Relaxed structures: P63/mmc PtSb(10-10) on P21/c HfO2(10-1)

3 cells of PtSb(10-10) on 2 of HfO2(10-1), with [1-21-3] along [101]; the film is strained by +4.9% and −4.1% in the plane and −0.2% along its normal. The learned potential PET-MAD placed the film on the substrate, for up to three pairs of terminations. DFT then relaxed up to 6 Å on each side of the interface, with the rest of the substrate held and the rest of the film rigid, and the same atoms of each slab alone.

The interface (40 Hf, 80 O, 24 Pt and 24 Sb atoms), relaxed in r2SCAN+rVV10:
168
Lattice="0 6.7011 0 -10.3409 0 0 0 0 48" pbc="T T F"
O -5.58 5.865 6.8
O -0.41 5.865 6.8
Hf -5.343 0.942 7.737
Hf -0.172 0.942 7.737
O -6.394 2.889 7.707
O -1.224 2.889 7.707
O -9.11 2.549 7.921
O -3.94 2.549 7.921
Hf -10.25 4.399 8.116
Hf -5.08 4.399 8.116
O -9.373 6.367 8.759
O -4.202 6.367 8.759
O -6.844 0.722 8.967
O -1.673 0.722 8.967
Hf -7.598 2.687 9.406
Hf -2.427 2.687 9.406
O -6.49 4.677 9.61
O -1.319 4.677 9.61
O -9.009 4.205 9.948
O -3.838 4.205 9.948
Hf -7.963 6.146 10.16
Hf -2.792 6.146 10.16
O -8.628 1.393 10.688
O -3.457 1.393 10.688
O -6.049 2.514 10.881
O -0.878 2.514 10.881
Hf -5.387 4.398 11.524
Hf -0.217 4.398 11.524
O -6.411 6.389 11.677
O -1.241 6.389 11.677
O -9.086 5.922 11.946
O -3.916 5.922 11.946
Hf -10.132 1.22 12.052
Hf -4.962 1.22 12.052
O -9.493 3.136 12.716
O -4.323 3.136 12.716
O -6.908 4.235 12.879
O -1.737 4.235 12.879
Hf -7.542 6.173 13.514
Hf -2.371 6.173 13.514
O -6.504 1.446 13.654
O -1.334 1.446 13.654
O -9.007 0.967 13.916
O -3.837 0.967 13.916
Hf -7.97 2.941 14.057
Hf -2.799 2.941 14.057
O -8.604 4.879 14.691
O -3.433 4.879 14.691
O -6.018 5.977 14.854
O -0.848 5.977 14.854
Hf -5.385 1.214 15.488
Hf -0.214 1.214 15.488
O -6.422 3.188 15.628
O -1.252 3.188 15.628
O -9.089 2.709 15.891
O -3.919 2.709 15.891
Hf -10.127 4.683 16.031
Hf -4.956 4.683 16.031
O -9.493 6.621 16.665
O -4.323 6.621 16.665
O -6.908 1.018 16.828
O -1.737 1.018 16.828
Hf -7.542 2.956 17.463
Hf -2.371 2.956 17.463
O -6.504 4.93 17.603
O -1.334 4.93 17.603
O -9.007 4.452 17.865
O -3.837 4.452 17.865
Hf -7.97 6.426 18.006
Hf -2.799 6.426 18.006
O -8.604 1.662 18.64
O -3.433 1.662 18.64
O -6.018 2.761 18.803
O -0.848 2.761 18.803
Hf -5.385 4.698 19.437
Hf -0.214 4.698 19.437
O -6.422 6.673 19.577
O -1.252 6.673 19.577
O -9.089 6.194 19.84
O -3.919 6.194 19.84
Hf -10.127 1.467 19.98
Hf -4.956 1.467 19.98
O -9.493 3.404 20.614
O -4.323 3.404 20.614
O -6.908 4.503 20.777
O -1.737 4.503 20.777
Hf -7.555 6.426 21.442
Hf -2.375 6.433 21.431
O -6.502 1.705 21.56
O -1.329 1.713 21.555
O -9.001 1.243 21.815
O -3.835 1.241 21.821
Hf -7.974 3.229 21.932
Hf -2.795 3.22 21.956
O -8.63 5.125 22.593
O -3.459 5.128 22.574
O -6.074 6.265 22.847
O -0.872 6.275 22.81
Hf -5.389 1.473 23.391
Hf -0.202 1.482 23.389
O -6.403 3.415 23.514
O -1.234 3.423 23.532
O -9.047 2.965 23.833
O -3.894 2.963 23.84
Hf -4.941 4.957 24.025
Hf -10.187 4.975 24.056
O -9.349 0.222 24.539
O -4.184 0.213 24.475
O -1.531 1.308 24.889
O -6.713 1.308 24.96
Hf -7.615 3.291 25.251
Hf -2.481 3.256 25.374
O -6.526 5.093 25.474
O -1.353 5.192 25.459
O -8.967 4.737 25.746
O -3.811 4.764 25.729
Hf -2.791 0.028 25.862
Hf -7.916 6.571 25.876
O -8.457 1.938 26.586
O -3.217 1.872 26.599
Sb -5.107 6.427 28.155
Sb -1.648 4.129 28.3
Sb -8.677 1.866 28.55
Pt -7.691 6.235 28.933
Pt -2.575 6.347 29.339
Pt -9.448 4.202 29.445
Pt -6.074 1.862 29.502
Pt -4.376 4.199 29.459
Pt -0.91 1.918 29.558
Sb -3.498 1.895 30.461
Sb -6.872 4.196 30.496
Sb -0.126 6.316 30.591
Sb -6.976 0.756 31.733
Sb -3.486 5.281 31.734
Sb -0.037 3.056 31.808
Pt -9.505 0.783 32.933
Pt -4.416 0.827 32.886
Pt -2.65 2.989 32.888
Pt -6.057 5.226 32.903
Pt -7.789 3.031 32.958
Pt -0.96 5.276 32.955
Sb -1.788 0.79 34.135
Sb -5.235 3.024 34.135
Sb -8.682 5.258 34.135
Sb -8.683 1.907 35.29
Sb -1.789 4.141 35.29
Sb -5.236 6.374 35.29
Pt -6.104 1.902 36.499
Pt -0.925 1.909 36.501
Pt -9.551 4.136 36.499
Pt -4.372 4.143 36.501
Pt -7.819 6.377 36.501
Pt -2.657 6.37 36.499
Sb -3.514 1.904 37.679
Sb -6.961 4.138 37.679
Sb -0.067 6.372 37.679
Sb -6.964 0.788 38.92
Sb -0.07 3.022 38.92
Sb -3.517 5.255 38.92
Pt -9.522 0.748 39.975
Pt -4.416 0.823 39.971
Pt -2.628 2.982 39.975
Pt -7.863 3.056 39.971
Pt -6.075 5.216 39.975
Pt -0.969 5.29 39.971
Sb -1.792 0.785 41.225
Sb -5.239 3.019 41.225
Sb -8.685 5.253 41.225

The strained slab of P63/mmc PtSb(10-10) alone (24 Pt and 24 Sb atoms), relaxed in r2SCAN+rVV10:
48
Lattice="0 6.7011 0 -10.3409 0 0 0 0 26.88" pbc="T T F"
Sb -8.642 1.936 6.962
Sb -1.751 4.168 6.962
Sb -5.194 6.403 6.962
Pt -6.036 1.893 8.194
Pt -0.939 1.97 8.201
Pt -9.483 4.127 8.195
Pt -4.386 4.203 8.2
Pt -7.833 6.437 8.201
Pt -2.589 6.361 8.194
Sb -3.484 1.933 9.229
Sb -6.931 4.167 9.229
Sb -0.037 6.4 9.229
Sb -6.927 0.815 10.493
Sb -0.033 3.049 10.493
Sb -3.48 5.282 10.492
Pt -9.511 0.802 11.659
Pt -4.341 0.828 11.659
Pt -2.617 3.035 11.659
Pt -7.789 3.062 11.659
Pt -6.064 5.269 11.659
Pt -0.895 5.296 11.659
Sb -1.755 0.816 12.864
Sb -5.202 3.05 12.864
Sb -8.649 5.283 12.864
Sb -8.65 1.933 14.019
Sb -1.756 4.166 14.019
Sb -5.203 6.4 14.019
Pt -6.071 1.928 15.229
Pt -0.891 1.935 15.23
Pt -9.518 4.162 15.229
Pt -4.338 4.169 15.23
Pt -7.785 6.402 15.23
Pt -2.624 6.395 15.229
Sb -3.481 1.93 16.408
Sb -6.928 4.164 16.408
Sb -0.034 6.397 16.408
Sb -6.93 0.814 17.649
Sb -0.036 3.047 17.649
Sb -3.483 5.281 17.649
Pt -9.489 0.774 18.705
Pt -4.383 0.848 18.7
Pt -2.595 3.008 18.705
Pt -7.83 3.082 18.7
Pt -6.042 5.242 18.705
Pt -0.936 5.316 18.7
Sb -1.758 0.811 19.955
Sb -5.205 3.045 19.955
Sb -8.652 5.279 19.955
